Relaxed structures: P-3m1 CaI2(0001) on P63/mmc BaAgP(0001)

2 cells of CaI2(0001) on 2 of BaAgP(0001), with [11-20] along [11-20]; the film is strained by +0.2% and +0.2% in the plane and −0.6% along its normal. The learned potential PET-MAD placed the film on the substrate, for up to three pairs of terminations. DFT then relaxed up to 6 Å on each side of the interface, with the rest of the substrate held and the rest of the film rigid, and the same atoms of each slab alone.

The interface (10 Ag, 10 Ba, 6 Ca, 12 I and 10 P atoms), relaxed in r2SCAN+rVV10:
48
Lattice="4.4837 0 0 0 7.7661 0 0 0 56" pbc="T T F"
Ba 4.481 0.079 7.284
Ag 4.481 5.013 8.927
P 2.241 6.474 8.977
Ag 2.243 1.42 9.185
P 4.483 2.541 9.326
Ba 2.24 3.928 11.318
Ba 4.481 7.725 11.346
P 2.242 1.294 13.551
Ag 0 2.589 13.551
P 0 5.177 13.551
Ag 2.242 6.472 13.551
Ba 0 0 15.767
Ba 2.242 3.883 15.767
Ag 2.242 1.294 17.984
P 0 2.589 17.984
Ag 0 5.177 17.984
P 2.242 6.472 17.984
Ba 0 0 20.2
Ba 2.242 3.883 20.2
P 2.242 1.294 22.416
Ag 0 2.589 22.416
P 0 5.177 22.416
Ag 2.242 6.472 22.416
Ba 2.241 3.843 24.639
Ba 0 0.053 24.687
P 2.241 6.431 26.672
Ag 4.483 5.3 26.807
Ag 2.241 1.148 27.044
P 4.483 2.589 26.973
Ba 2.241 3.958 28.705
I 2.237 1.354 31.369
I 4.48 5.319 31.4
Ca 4.479 2.663 33.159
Ca 2.237 6.6 33.237
I 2.236 3.972 34.908
I 4.479 0.113 34.963
I 2.235 1.405 38.363
I 4.477 5.288 38.363
Ca 4.477 2.699 40.131
Ca 2.235 6.582 40.131
I 4.477 0.11 41.899
I 2.235 3.993 41.899
I 2.228 1.408 45.346
I 4.47 5.291 45.346
Ca 4.471 2.703 47.118
Ca 2.229 6.586 47.118
I 4.471 0.112 48.884
I 2.229 3.995 48.884

The strained slab of P-3m1 CaI2(0001) alone (6 Ca and 12 I atoms), relaxed in r2SCAN+rVV10:
18
Lattice="4.4837 0 0 0 7.7661 0 0 0 30.72" pbc="T T F"
I 2.226 1.409 6.628
I 4.468 5.292 6.628
Ca 4.468 2.704 8.396
Ca 2.226 6.587 8.396
I 4.468 0.115 10.164
I 2.226 3.998 10.164
I 2.226 1.409 13.572
I 4.468 5.292 13.572
Ca 4.468 2.704 15.34
Ca 2.226 6.587 15.34
I 4.468 0.115 17.108
I 2.226 3.998 17.108
I 2.219 1.413 20.554
I 4.461 5.296 20.554
Ca 4.462 2.708 22.327
Ca 2.22 6.591 22.327
I 4.462 0.117 24.092
I 2.22 4 24.092
